Relaxed structures from a DFT study of these cases:
- the reaction [C4H12NSi]* + Mo(PhEt)2 → [C4H12NSi]Mo(PhEt)* + PhEt (Mo(PhEt)2 = bis(ethylbenzene)molybdenum) at a full inhibitor layer of bis(dimethylamino)dimethylsilane (bound by SiMe2(NMe2)2 + H* → SiC4H12N* + C2H7N; 2.1 per nm²), less one molecule per cell, on amorphous SiO2 with 4.1 OH per nm²
- bis(ethylbenzene)molybdenum adsorbed on a full inhibitor layer of bis(dimethylamino)dimethylsilane (bound by SiMe2(NMe2)2 + H* → SiC4H12N* + C2H7N; 2.1 per nm²), less one molecule per cell, on amorphous SiO2 with 4.1 OH per nm²
- the reaction O-H* + Mo(PhEt)2 → O-Mo(PhEt)(PhEt·H)* (Mo(PhEt)2 = bis(ethylbenzene)molybdenum) at a full inhibitor layer of bis(dimethylamino)dimethylsilane (bound by SiMe2(NMe2)2 + H* → SiC4H12N* + C2H7N; 2.1 per nm²), less one molecule per cell, on amorphous SiO2 with 4.1 OH per nm²
- bis(ethylbenzene)molybdenum adsorbed on a full inhibitor layer of bis(dimethylamino)dimethylsilane (bound by SiMe2(NMe2)2 + H* → SiC4H12N* + C2H7N; 2.1 per nm²) on amorphous SiO2 with 4.1 OH per nm²
- the reaction [C4H12NSi]* + Mo(PhEt)2 → [C4H12NSi]Mo(PhEt)* + PhEt (Mo(PhEt)2 = bis(ethylbenzene)molybdenum) at a full inhibitor layer of bis(dimethylamino)dimethylsilane (bound by SiMe2(NMe2)2 + H* → SiC4H12N* + C2H7N; 2.1 per nm²) on amorphous SiO2 with 4.1 OH per nm²
- the reaction O-H* + Mo(PhEt)2 → O-Mo(PhEt)(PhEt·H)* (Mo(PhEt)2 = bis(ethylbenzene)molybdenum) at a full inhibitor layer of bis(dimethylamino)dimethylsilane (bound by SiMe2(NMe2)2 + H* → SiC4H12N* + C2H7N; 2.1 per nm²) on amorphous SiO2 with 4.1 OH per nm²

They can include metastable forms and reference structures, such as a clean host or a free molecule. Learned potentials proposed many of the starting structures, and made any amorphous part.

A slab (C28H65MoN3O60Si32), relaxed in r2SCAN+rVV10 with the first 34 atoms held:
189
Lattice="12.0481 0 0 -0.1842 12.0409 0 0 0 30" pbc="T T F"
H 6.495 8.504 6
H 1.397 2.37 6.221
H 5.891 4.253 6.189
H 11.44 11.547 6.236
O 0.269 11.591 6.618
O 0.771 2.226 6.933
O 8.161 3.645 7.092
H 10.633 4.226 7.212
Si 6.606 3.958 7.436
Si 6.571 8.685 7.449
Si 0.771 0.764 7.654
O 7.192 10.182 7.744
H 2.94 4.14 7.884
Si 9.444 3.98 8.027
O 5.941 2.668 8.148
O 7.549 7.546 8.092
O 5.076 8.57 8.086
O 2.237 0.405 8.21
O 6.488 5.182 8.481
O 9.145 0.083 8.704
O 11.695 0.874 8.784
O 9.067 5.368 8.81
O 3.884 10.753 8.875
O 9.703 2.679 8.951
Si 7.654 6.183 8.968
Si 7.948 10.878 9.001
Si 3.326 0.06 9.346
Si 10.2 1.178 9.301
Si 4.285 9.267 9.312
O 8.806 9.659 9.647
O 2.968 8.441 9.835
O 6.863 11.426 10.101
O 5.329 9.28 10.562
O 2.308 11.819 10.685
Si 3.006 4.298 9.332
O 3.001 5.894 9.469
O 4.47 1.165 9.66
Si 5.36 2.518 9.664
O 4.376 3.748 9.987
O 1.796 3.604 10.161
O 7.313 6.46 10.518
Si 2.842 7.025 10.579
O 6.531 2.635 10.789
O 10.347 1.098 10.905
Si 9.182 9.476 11.219
O 1.399 6.802 11.29
O 10.667 10.015 11.466
O 11.728 3.265 11.567
O 4.129 7.035 11.581
Si 1.294 3.317 11.678
Si 7.094 11.505 11.705
O 9.044 3.172 11.775
O 9.005 7.966 11.753
Si 10.451 2.353 11.94
Si 4.983 8.392 11.913
O 7.958 0.874 12.027
Si 7.604 2.447 11.992
Si 7.676 7.058 11.967
Si 2.003 0.3 12.13
O 8.145 10.351 12.107
O 1.978 1.935 12.223
O 0.305 11.853 12.323
O 6.41 7.934 12.523
O 1.668 4.586 12.654
Si 1.135 6.128 12.748
O 5.846 11.371 12.726
Si 11.419 10.627 12.757
O 4.019 9.264 12.862
O 7.977 5.892 13.026
O 11.66 6.157 13.329
O 0.286 9.396 13.273
O 2.732 11.608 13.253
O 10.743 1.818 13.433
O 7.065 2.795 13.483
H 5.02 5.615 13.461
O 1.898 7.171 13.747
O 10.331 11.24 13.806
Si 3.374 10.282 13.942
H 4.948 4.041 14.236
Si 1.131 8.508 14.328
H 7.904 10.298 14.333
C 4.744 5.103 14.384
Si 5.93 11.354 14.382
Si 10.246 0.683 14.471
H 3.668 5.232 14.514
Si 8.538 5.63 14.524
O 9.307 4.193 14.573
O 8.685 0.978 14.741
Si 7.358 1.91 14.841
Si 11.235 6.561 14.871
O 9.632 6.793 14.896
O 2.317 9.458 14.854
O 7.121 10.386 14.887
O 4.543 10.751 14.938
O 6.167 0.815 14.953
H 10.132 4.147 15.074
H 5.861 8.189 15.22
O 0.009 7.897 15.336
O 7.32 5.59 15.576
H 1.573 0.86 15.813
Si 5.666 5.804 15.828
H 10.364 9.561 15.818
O 11.028 0.759 15.872
O 11.632 5.345 15.863
C 5.423 7.626 16.046
H 7.445 3.74 16.128
H 4.356 7.862 16.093
O 7.299 2.785 16.186
H 4.051 3.474 16.302
H 2.676 11.776 16.279
H 9.005 10.466 16.495
C 1.893 0.148 16.577
C 10.031 10.141 16.676
N 0.726 11.127 16.716
H 2.455 5.67 16.813
H 5.886 8.004 16.962
Si 11.138 11.597 16.985
N 5.208 4.958 17.244
H 2.083 9.613 17.246
H 0.744 3.016 17.347
C 4.468 3.712 17.28
H 1.796 7.211 17.37
H 4.436 10.019 17.442
H 2.062 0.703 17.515
Si 0.101 5.401 17.459
H 10.009 9.478 17.542
H 5.103 2.87 17.582
H 9.382 5.341 17.555
C 1.803 6.136 17.556
C 1.164 10.07 17.617
H 0.399 9.292 17.668
H 7.339 11.943 17.755
H 11.117 3.198 17.855
C 0.072 3.619 17.964
H 3.634 3.783 17.994
H 9.052 7.025 17.972
H 7.689 9.484 18.005
H 4.322 0.337 18.185
C 9.616 6.131 18.272
N 11.042 6.4 18.309
H 9.007 2.283 18.459
C 5.703 5.343 18.549
H 2.265 5.966 18.533
H 6.275 6.272 18.495
C 4.261 10.234 18.489
H 1.372 10.428 18.638
C 11.112 0.193 18.714
C 7.457 11.508 18.745
H 11.66 1.12 18.889
H 6.616 1.949 18.924
C 7.664 10.111 18.886
C 4.079 11.575 18.913
H 10.07 0.347 18.985
H 0.37 3.5 19.009
H 6.357 4.569 18.975
H 4.357 8.158 19.122
H 4.876 5.498 19.257
H 9.243 5.809 19.254
H 10.868 8.259 19.284
C 8.603 2.574 19.43
H 8.391 3.644 19.392
C 11.404 7.306 19.38
H 0.424 7.523 19.365
C 4.217 9.185 19.443
H 11.326 11.478 19.4
H 1.948 1.526 19.673
C 7.329 1.787 19.737
C 7.557 0.309 19.892
H 4.392 1.944 20.049
Mo 5.818 10.698 20.033
H 9.372 2.405 20.187
C 7.78 9.535 20.173
H 7.915 8.463 20.278
C 3.889 11.892 20.283
H 11.152 6.891 20.367
C 3.837 1.272 20.711
C 2.352 1.637 20.681
H 6.865 2.168 20.652
C 4.026 9.485 20.813
H 2.193 2.669 20.999
C 3.874 10.831 21.231
C 7.499 11.756 21.175
H 1.775 0.984 21.34
C 7.687 10.358 21.323
H 4.015 8.687 21.546
H 4.238 1.416 21.719
H 7.6 0.343 22.057
H 7.766 9.922 22.312
H 3.735 11.06 22.283

A slab (C28H65MoN3O60Si32), relaxed in r2SCAN+rVV10 with the first 34 atoms held:
189
Lattice="12.0481 0 0 -0.1842 12.0409 0 0 0 30" pbc="T T F"
H 6.495 8.504 6
H 1.397 2.37 6.221
H 5.891 4.253 6.189
H 11.44 11.547 6.236
O 0.269 11.591 6.618
O 0.771 2.226 6.933
O 8.161 3.645 7.092
H 10.633 4.226 7.212
Si 6.606 3.958 7.436
Si 6.571 8.685 7.449
Si 0.771 0.764 7.654
O 7.192 10.182 7.744
H 2.94 4.14 7.884
Si 9.444 3.98 8.027
O 5.941 2.668 8.148
O 7.549 7.546 8.092
O 5.076 8.57 8.086
O 2.237 0.405 8.21
O 6.488 5.182 8.481
O 9.145 0.083 8.704
O 11.695 0.874 8.784
O 9.067 5.368 8.81
O 3.884 10.753 8.875
O 9.703 2.679 8.951
Si 7.654 6.183 8.968
Si 7.948 10.878 9.001
Si 3.326 0.06 9.346
Si 10.2 1.178 9.301
Si 4.285 9.267 9.312
O 8.806 9.659 9.647
O 2.968 8.441 9.835
O 6.863 11.426 10.101
O 5.329 9.28 10.562
O 2.308 11.819 10.685
Si 3.012 4.299 9.333
O 3.016 5.894 9.468
O 4.47 1.164 9.659
Si 5.362 2.515 9.666
O 4.38 3.745 9.989
O 1.801 3.612 10.165
O 7.311 6.458 10.52
Si 2.85 7.025 10.577
O 6.529 2.623 10.798
O 10.344 1.089 10.903
Si 9.181 9.469 11.217
O 1.406 6.807 11.28
O 11.722 3.265 11.55
O 10.67 10 11.456
O 4.13 7.04 11.586
Si 1.286 3.321 11.676
Si 7.094 11.499 11.705
O 9.043 3.168 11.765
O 9.002 7.961 11.754
Si 10.45 2.349 11.929
Si 4.978 8.399 11.919
O 7.965 0.863 12.036
Si 7.608 2.436 11.996
Si 7.67 7.057 11.969
Si 1.996 0.3 12.128
O 8.145 10.345 12.106
O 1.967 1.936 12.222
O 0.298 11.848 12.309
O 6.408 7.939 12.524
O 1.639 4.592 12.657
Si 1.12 6.14 12.734
Si 11.423 10.613 12.743
O 5.841 11.367 12.721
O 4.007 9.265 12.872
O 7.973 5.897 13.034
O 11.63 6.214 13.267
O 0.298 9.392 13.261
O 2.714 11.608 13.261
O 10.748 1.81 13.417
H 5.036 5.558 13.401
O 7.093 2.778 13.495
O 1.884 7.165 13.755
O 10.334 11.215 13.797
Si 3.361 10.284 13.954
H 5.011 3.972 14.153
C 4.768 5.023 14.313
Si 1.12 8.505 14.334
H 7.893 10.272 14.317
H 3.685 5.111 14.433
Si 5.927 11.345 14.377
Si 10.282 0.665 14.456
Si 8.526 5.614 14.532
O 9.296 4.178 14.567
O 8.73 0.962 14.775
Si 11.234 6.553 14.833
Si 7.396 1.892 14.852
O 9.631 6.76 14.925
O 2.295 9.467 14.873
O 7.108 10.356 14.869
O 4.533 10.762 14.94
O 6.202 0.801 14.954
H 10.152 4.15 15.015
H 5.851 8.139 15.213
O -0.02 7.9 15.33
O 7.299 5.573 15.574
O 11.706 5.299 15.73
O 11.142 0.741 15.809
Si 5.628 5.748 15.785
H 4.245 7.765 15.852
C 5.314 7.564 15.97
H 10.304 9.588 16.046
H 1.752 0.75 16.131
H 7.472 3.732 16.125
O 7.34 2.775 16.191
H 4.258 3.263 16.183
H 1.458 3.12 16.506
H 8.956 10.615 16.547
H 2.694 11.495 16.558
C 9.953 10.267 16.825
H 2.525 5.87 16.936
H 5.61 7.963 16.943
C 1.787 12.021 16.872
H 11.91 2.632 17.045
N 0.678 11.087 16.964
Si 11.116 11.689 17.056
C 4.511 3.587 17.192
N 5.126 4.902 17.186
C 0.704 3.282 17.281
Si 0.232 5.065 17.295
H 1.493 7.211 17.45
H 1.884 9.439 17.429
H 6.886 9.959 17.397
H 5.174 2.829 17.625
C 1.703 6.153 17.602
H 8.054 0.474 17.716
H 9.834 9.699 17.749
H 2.2 0.483 17.826
H 3.587 3.609 17.786
H 9.883 3.762 17.781
H 0.161 9.219 17.761
C 0.981 9.937 17.8
H 8.987 5.29 17.857
H 6.342 0.332 17.997
H 1.126 2.966 18.237
C 9.775 4.693 18.344
N 11.035 5.413 18.414
H 7.449 7.737 18.376
C 7.203 9.892 18.432
C 7.307 0.368 18.515
H 10.133 1.286 18.515
C 5.426 5.358 18.528
H 5.774 6.391 18.533
H 3.631 10.534 18.539
C 10.942 0.562 18.643
H 2.063 6.026 18.628
H 10.214 7.36 18.654
H 3.838 8.05 18.736
H 7.206 2.492 18.811
H 1.166 10.197 18.854
H 11.816 1.105 19.009
H 6.19 4.735 19.014
C 7.525 8.63 18.988
C 10.919 6.666 19.135
H 4.523 5.313 19.154
H 11.887 7.16 19.212
C 7.361 11.083 19.193
H 9.418 4.431 19.348
C 7.37 1.595 19.409
H 10.447 11.899 19.42
H 4.287 0.711 19.513
C 3.863 10.087 19.499
C 3.996 8.678 19.606
H 8.346 1.692 19.891
H 1.888 0.211 20.145
H 6.612 1.559 20.193
H 10.555 6.487 20.154
C 7.934 8.528 20.337
Mo 5.936 9.637 20.278
C 4.023 0.367 20.519
C 7.783 10.967 20.542
C 4.076 10.929 20.619
H 2.398 1.802 20.725
C 2.568 0.728 20.825
H 8.147 7.556 20.769
H 4.464 7.025 20.937
C 4.346 8.099 20.851
C 8.05 9.701 21.124
H 4.683 0.888 21.218
H 7.882 11.857 21.151
H 2.301 0.434 21.842
C 4.449 10.334 21.855
C 4.578 8.928 21.973
H 8.364 9.636 22.159
H 4.635 10.969 22.715
H 4.874 8.488 22.919

A slab (C28H65MoN3O60Si32), relaxed in r2SCAN+rVV10 with the first 34 atoms held:
189
Lattice="12.0481 0 0 -0.1842 12.0409 0 0 0 30" pbc="T T F"
H 6.495 8.504 6
H 1.397 2.37 6.221
H 5.891 4.253 6.189
H 11.44 11.547 6.236
O 0.269 11.591 6.618
O 0.771 2.226 6.933
O 8.161 3.645 7.092
H 10.633 4.226 7.212
Si 6.606 3.958 7.436
Si 6.571 8.685 7.449
Si 0.771 0.764 7.654
O 7.192 10.182 7.744
H 2.94 4.14 7.884
Si 9.444 3.98 8.027
O 5.941 2.668 8.148
O 7.549 7.546 8.092
O 5.076 8.57 8.086
O 2.237 0.405 8.21
O 6.488 5.182 8.481
O 9.145 0.083 8.704
O 11.695 0.874 8.784
O 9.067 5.368 8.81
O 3.884 10.753 8.875
O 9.703 2.679 8.951
Si 7.654 6.183 8.968
Si 7.948 10.878 9.001
Si 3.326 0.06 9.346
Si 10.2 1.178 9.301
Si 4.285 9.267 9.312
O 8.806 9.659 9.647
O 2.968 8.441 9.835
O 6.863 11.426 10.101
O 5.329 9.28 10.562
O 2.308 11.819 10.685
Si 3.013 4.298 9.333
O 3.019 5.894 9.467
O 4.471 1.163 9.659
Si 5.363 2.514 9.666
O 4.381 3.744 9.99
O 1.801 3.612 10.165
O 7.311 6.457 10.519
Si 2.852 7.024 10.576
O 6.531 2.621 10.798
O 10.344 1.088 10.903
Si 9.18 9.468 11.217
O 1.407 6.806 11.278
O 10.67 9.998 11.455
O 11.723 3.262 11.551
O 4.131 7.039 11.586
Si 1.286 3.32 11.677
Si 7.094 11.498 11.705
O 9.044 3.166 11.767
O 9.001 7.96 11.754
Si 10.451 2.347 11.931
Si 4.979 8.399 11.919
O 7.966 0.862 12.037
Si 7.609 2.435 11.997
Si 7.669 7.056 11.97
Si 1.996 0.299 12.129
O 8.145 10.344 12.106
O 1.967 1.935 12.222
O 0.298 11.847 12.309
O 6.407 7.939 12.525
O 1.64 4.591 12.657
Si 1.121 6.139 12.732
Si 11.423 10.612 12.743
O 5.84 11.367 12.719
O 4.006 9.265 12.87
O 7.97 5.895 13.035
O 11.629 6.216 13.261
O 0.299 9.391 13.26
O 2.714 11.608 13.261
O 10.749 1.806 13.419
H 5.014 5.558 13.418
O 7.092 2.776 13.495
O 1.884 7.164 13.753
O 10.333 11.212 13.796
Si 3.361 10.283 13.953
H 5.021 3.969 14.165
C 4.763 5.015 14.332
Si 1.121 8.503 14.333
H 7.892 10.267 14.309
Si 5.927 11.343 14.375
Si 10.282 0.661 14.458
H 3.681 5.086 14.463
Si 8.523 5.617 14.533
O 9.289 4.178 14.573
O 8.731 0.963 14.778
Si 11.234 6.552 14.828
Si 7.396 1.891 14.853
O 9.631 6.761 14.921
O 2.296 9.466 14.872
O 7.109 10.355 14.864
O 4.534 10.761 14.939
O 6.203 0.798 14.954
H 10.147 4.152 15.018
H 5.854 8.144 15.229
O -0.019 7.898 15.327
O 7.298 5.583 15.578
O 11.705 5.296 15.72
O 11.143 0.73 15.811
Si 5.628 5.751 15.796
H 4.233 7.757 15.82
C 5.3 7.566 15.971
H 1.768 0.726 16.132
H 7.481 3.728 16.129
H 10.299 9.578 16.053
O 7.332 2.774 16.191
H 4.279 3.259 16.211
H 1.526 3.147 16.418
H 8.956 10.611 16.554
H 2.701 11.465 16.564
C 9.952 10.26 16.831
H 11.994 2.596 16.94
H 2.526 5.891 16.932
C 1.795 11.996 16.873
H 5.562 7.967 16.953
N 0.681 11.067 16.961
Si 11.121 11.676 17.057
C 0.769 3.261 17.199
C 4.526 3.592 17.219
N 5.137 4.909 17.204
Si 0.252 5.029 17.272
H 1.877 9.412 17.426
H 6.841 9.994 17.369
H 1.464 7.2 17.466
C 1.697 6.144 17.601
H 8.021 0.503 17.703
H 5.19 2.84 17.66
H 2.206 0.455 17.829
H 3.6 3.616 17.809
H 9.965 3.617 17.784
H 9.02 5.117 17.829
H 0.152 9.201 17.756
H 9.832 9.694 17.756
C 0.977 9.915 17.796
H 6.315 0.358 18.012
H 1.204 2.922 18.141
C 9.819 4.551 18.333
H 7.423 7.76 18.305
N 11.056 5.31 18.412
C 7.178 9.913 18.397
C 7.289 0.387 18.514
C 5.437 5.373 18.543
H 5.783 6.406 18.544
C 10.961 0.551 18.643
H 10.074 1.181 18.556
H 2.057 6.006 18.625
H 10.166 7.234 18.605
H 3.603 10.482 18.557
H 7.196 2.507 18.84
H 3.833 8.005 18.796
H 11.795 1.191 18.939
C 7.51 8.643 18.928
H 1.161 10.172 18.851
H 6.203 4.754 19.032
C 10.884 6.57 19.11
H 4.535 5.329 19.17
H 11.834 7.097 19.199
C 7.354 11.093 19.171
H 9.457 4.29 19.335
C 7.368 1.602 19.423
H 4.274 0.683 19.479
C 3.858 10.056 19.519
H 10.594 11.88 19.452
C 4.004 8.65 19.651
H 8.35 1.693 19.891
H 1.883 0.174 20.142
H 10.506 6.394 20.124
H 6.622 1.556 20.218
C 7.946 8.522 20.268
Mo 5.95 9.636 20.266
C 4.021 0.355 20.493
C 7.805 10.959 20.508
C 4.088 10.921 20.619
H 2.386 1.781 20.684
H 8.166 7.545 20.681
C 2.565 0.71 20.805
C 4.384 8.097 20.9
H 4.512 7.026 21.004
C 8.081 9.684 21.067
H 7.917 11.84 21.127
H 4.681 0.894 21.177
H 2.31 0.436 21.831
C 4.489 10.352 21.858
C 4.63 8.949 22.001
H 8.418 9.605 22.094
H 4.689 11.006 22.701
H 4.952 8.531 22.948

A slab (C12H45N3O60Si32), relaxed in r2SCAN+rVV10 with the first 34 atoms held:
152
Lattice="12.0481 0 0 -0.1842 12.0409 0 0 0 27.5" pbc="T T F"
H 6.495 8.504 6
H 1.397 2.37 6.221
H 5.891 4.253 6.189
H 11.44 11.547 6.235
O 0.269 11.591 6.618
O 0.771 2.226 6.933
O 8.161 3.645 7.092
H 10.633 4.226 7.212
Si 6.606 3.958 7.436
Si 6.571 8.685 7.449
Si 0.771 0.764 7.654
O 7.192 10.182 7.743
H 2.94 4.14 7.884
Si 9.444 3.98 8.027
O 5.941 2.668 8.148
O 7.549 7.546 8.092
O 5.076 8.57 8.086
O 2.237 0.405 8.21
O 6.488 5.182 8.481
O 9.145 0.083 8.704
O 11.695 0.874 8.784
O 9.067 5.368 8.81
O 3.884 10.753 8.875
O 9.703 2.679 8.951
Si 7.654 6.183 8.968
Si 7.948 10.878 9
Si 3.326 0.06 9.347
Si 10.2 1.178 9.301
Si 4.285 9.267 9.312
O 8.806 9.659 9.647
O 2.968 8.441 9.835
O 6.863 11.426 10.101
O 5.329 9.28 10.562
O 2.308 11.819 10.685
Si 3.009 4.297 9.333
O 3.019 5.893 9.465
O 4.472 1.163 9.659
Si 5.363 2.515 9.665
O 4.377 3.742 9.989
O 1.797 3.615 10.169
O 7.309 6.462 10.517
Si 2.857 7.024 10.574
O 6.532 2.629 10.795
O 10.344 1.087 10.904
Si 9.182 9.472 11.217
O 1.415 6.809 11.281
O 10.671 10.003 11.458
O 11.724 3.257 11.567
O 4.137 7.035 11.585
Si 1.288 3.321 11.682
Si 7.091 11.499 11.705
O 9.046 3.16 11.772
O 9.003 7.964 11.752
Si 10.451 2.339 11.94
Si 4.979 8.399 11.919
O 7.954 0.865 12.038
Si 7.605 2.44 11.998
Si 7.671 7.059 11.966
Si 1.997 0.299 12.129
O 8.149 10.35 12.105
O 1.972 1.935 12.223
O 0.298 11.85 12.315
O 6.41 7.941 12.524
O 1.645 4.593 12.661
Si 1.13 6.143 12.733
Si 11.425 10.612 12.747
O 5.837 11.356 12.717
O 4 9.257 12.873
O 7.978 5.894 13.023
O 11.636 6.228 13.253
O 0.308 9.393 13.255
O 2.716 11.605 13.259
O 10.75 1.79 13.426
O 7.082 2.788 13.492
H 4.937 5.53 13.546
O 1.888 7.167 13.761
O 10.337 11.201 13.812
Si 3.362 10.283 13.955
Si 1.124 8.509 14.335
H 7.895 10.28 14.301
H 4.92 3.978 14.373
Si 5.927 11.343 14.374
Si 10.264 0.651 14.465
O 9.324 4.172 14.533
C 4.713 5.042 14.497
Si 8.55 5.605 14.511
H 3.642 5.166 14.675
O 8.711 0.962 14.761
Si 7.379 1.894 14.847
Si 11.245 6.562 14.819
O 6.184 0.804 14.938
O 9.642 6.76 14.91
O 2.291 9.476 14.882
O 7.121 10.373 14.867
O 4.536 10.754 14.938
H 10.178 4.144 14.985
H 5.892 8.147 15.109
O -0.022 7.911 15.328
O 7.34 5.556 15.565
O 11.726 5.306 15.704
O 11.093 0.717 15.839
Si 5.7 5.807 15.866
C 5.473 7.639 15.978
H 4.409 7.885 16.035
H 1.672 0.712 16.106
H 7.466 3.726 16.125
O 7.322 2.771 16.189
H 10.142 9.586 16.202
H 1.712 3.26 16.361
H 4.165 3.484 16.546
H 2.607 11.464 16.571
H 8.842 10.655 16.743
H 0.145 2.588 16.772
H 2.477 6.059 16.925
H 5.959 8.073 16.855
C 1.722 12.025 16.882
C 9.848 10.296 16.978
C 0.913 3.285 17.107
N 0.606 11.113 17.074
Si 11.039 11.713 17.127
Si 0.283 5.013 17.243
N 5.322 5.043 17.347
C 4.595 3.799 17.496
H 1.338 7.25 17.55
C 1.649 6.209 17.623
H 1.834 9.493 17.565
H 10.1 3.433 17.651
H 9.072 4.878 17.682
H 2.176 0.534 17.798
H 5.248 2.991 17.847
H 9.777 9.75 17.923
H 1.326 2.922 18.049
H 0.136 9.301 18.024
C 0.957 10.018 17.959
H 3.775 3.916 18.217
C 9.873 4.341 18.214
N 11.058 5.166 18.38
H 6.508 6.392 18.441
H 10.038 7.028 18.498
H 9.782 1.011 18.625
C 5.934 5.475 18.586
H 2.043 6.039 18.629
C 10.813 0.648 18.66
H 11.467 1.508 18.806
H 6.619 4.711 18.981
H 1.207 10.352 18.98
C 10.759 6.412 19.058
H 9.472 4.033 19.187
H 11.665 6.999 19.208
H 5.177 5.67 19.357
H 10.904 0.008 19.542
H 10.324 6.213 20.044

A slab (C28H65MoN3O60Si32), relaxed in r2SCAN+rVV10 with the first 34 atoms held:
189
Lattice="12.0481 0 0 -0.1842 12.0409 0 0 0 30" pbc="T T F"
H 6.495 8.504 6
H 1.397 2.37 6.221
H 5.891 4.253 6.189
H 11.44 11.547 6.236
O 0.269 11.591 6.618
O 0.771 2.226 6.933
O 8.161 3.645 7.092
H 10.633 4.226 7.212
Si 6.606 3.958 7.436
Si 6.571 8.685 7.449
Si 0.771 0.764 7.654
O 7.192 10.182 7.744
H 2.94 4.14 7.884
Si 9.444 3.98 8.027
O 5.941 2.668 8.148
O 7.549 7.546 8.092
O 5.076 8.57 8.086
O 2.237 0.405 8.21
O 6.488 5.182 8.481
O 9.145 0.083 8.704
O 11.695 0.874 8.784
O 9.067 5.368 8.81
O 3.884 10.753 8.875
O 9.703 2.679 8.951
Si 7.654 6.183 8.968
Si 7.948 10.878 9.001
Si 3.326 0.06 9.346
Si 10.2 1.178 9.301
Si 4.285 9.267 9.312
O 8.806 9.659 9.647
O 2.968 8.441 9.835
O 6.863 11.426 10.101
O 5.329 9.28 10.562
O 2.308 11.819 10.685
Si 3.003 4.286 9.335
O 2.983 5.881 9.479
O 4.476 1.162 9.663
Si 5.373 2.515 9.68
O 4.378 3.741 9.991
O 1.788 3.571 10.148
O 7.329 6.454 10.524
Si 2.838 7.023 10.581
O 6.532 2.624 10.839
O 10.313 1.081 10.912
Si 9.211 9.477 11.207
O 1.389 6.804 11.291
O 10.695 10.025 11.441
O 11.73 3.215 11.601
O 4.136 7.019 11.573
Si 1.302 3.299 11.673
O 9.03 7.969 11.735
Si 7.093 11.467 11.7
O 9.041 3.124 11.925
Si 4.965 8.395 11.902
Si 10.464 2.29 11.988
Si 7.675 7.098 11.96
Si 2.014 0.293 12.137
O 7.901 0.841 12.108
Si 7.556 2.414 12.097
O 8.186 10.356 12.098
O 1.993 1.926 12.228
O 0.314 11.85 12.351
O 6.421 8 12.478
O 1.699 4.58 12.617
Si 1.147 6.115 12.749
O 5.825 11.226 12.665
O 3.936 9.255 12.796
Si 11.41 10.625 12.759
O 7.955 5.992 13.079
O 0.251 9.385 13.293
O 2.75 11.616 13.262
O 11.701 6.081 13.39
O 10.753 1.77 13.488
O 7.063 2.792 13.592
H 9.185 3.882 13.683
O 1.913 7.174 13.729
O 10.292 11.23 13.785
Si 3.362 10.259 13.923
H 4.651 6.766 14.29
Si 1.126 8.493 14.325
H 7.933 10.225 14.28
Si 5.943 11.253 14.311
Si 10.223 0.643 14.532
O 9.239 4.288 14.559
Si 8.524 5.744 14.581
O 6.168 0.723 14.801
H 5.633 8.18 14.755
O 2.29 9.472 14.849
O 7.153 10.317 14.84
O 8.702 1.032 14.868
Si 11.292 6.492 14.944
O 4.568 10.655 14.908
Si 7.293 1.887 14.988
O 9.709 6.809 14.953
H 2.434 4.247 15.087
C 5.01 7.369 15.128
H 1.165 3.068 15.39
O 0.053 7.863 15.354
H 10.306 9.463 15.535
H 4.141 7.82 15.611
H 1.514 0.723 15.667
O 7.39 5.903 15.686
O 11.058 0.577 15.916
C 1.89 3.727 15.878
O 11.714 5.378 16.015
H 4.951 4.196 16.08
H 2.693 11.731 16.131
O 7.058 2.635 16.352
H 2.608 3.108 16.415
Si 5.971 6.386 16.358
C 1.931 0.118 16.471
H 4.768 1.046 16.501
C 10.146 9.89 16.518
H 2.479 6.899 16.568
H 9.099 10.2 16.589
H 9.014 3.8 16.681
N 0.835 11.099 16.847
Si 0.98 4.947 16.942
C 5.012 4.914 16.901
H 8.292 7.86 17.015
Si 11.189 11.354 16.955
H 4.001 5.172 17.211
H 6.337 11.436 17.213
H 2.177 0.779 17.316
H 10.295 9.093 17.251
H 7.239 9.252 17.267
C 1.867 6.523 17.389
H 2.316 9.71 17.386
C 5.036 0.981 17.546
H 9.624 1.598 17.61
H 1.147 7.304 17.633
H 0.495 2.255 17.677
C 9.286 3.767 17.737
H 5.512 4.407 17.726
N 6.385 7.363 17.728
C 7.515 8.264 17.663
H 10.325 4.128 17.77
C 1.434 10.199 17.815
C 6.094 0.096 17.916
H 3.794 2.656 18.079
H 4.901 8.856 18.08
H 0.728 9.417 18.1
C 9.134 2.354 18.208
H 8.261 5.684 18.157
H 2.511 6.371 18.256
C 4.529 1.944 18.422
Mo 6.856 2.104 18.413
N 0.561 4.216 18.432
C 8.4 4.668 18.509
C 5.3 7.923 18.511
C 0.422 2.789 18.624
H 4.477 7.211 18.595
H 7.948 8.413 18.664
H 1.751 10.724 18.731
C 10.697 11.667 18.727
H 9.61 11.671 18.825
H 11.493 2.558 19.057
H 11.283 0.525 19.187
C 6.495 0.075 19.283
H 1.192 2.393 19.305
H 11.064 10.808 19.299
H 0.283 6.038 19.445
C 8.803 2.046 19.536
H 5.643 8.156 19.528
H 2.892 3.975 19.602
C 0.137 4.968 19.595
H 7.05 11.399 19.62
C 7.787 4.303 19.664
H 4.457 4.774 19.721
C 5.007 2.008 19.764
H 11.121 4.799 19.817
H 6.571 6.039 19.816
H 9.063 1.112 20.015
C 5.892 0.969 20.187
C 7.957 2.967 20.2
C 3.732 4.174 20.271
H 0.711 4.672 20.483
C 7.051 5.324 20.486
C 4.361 2.891 20.796
H 8.775 6.591 20.839
H 3.354 4.776 21.1
H 6.273 4.842 21.081
H 6.266 1.005 21.205
H 7.643 2.788 21.22
H 3.59 2.295 21.303
C 8.015 6.062 21.419
H 5.103 3.121 21.568
H 7.486 6.792 22.035
H 8.532 5.367 22.086
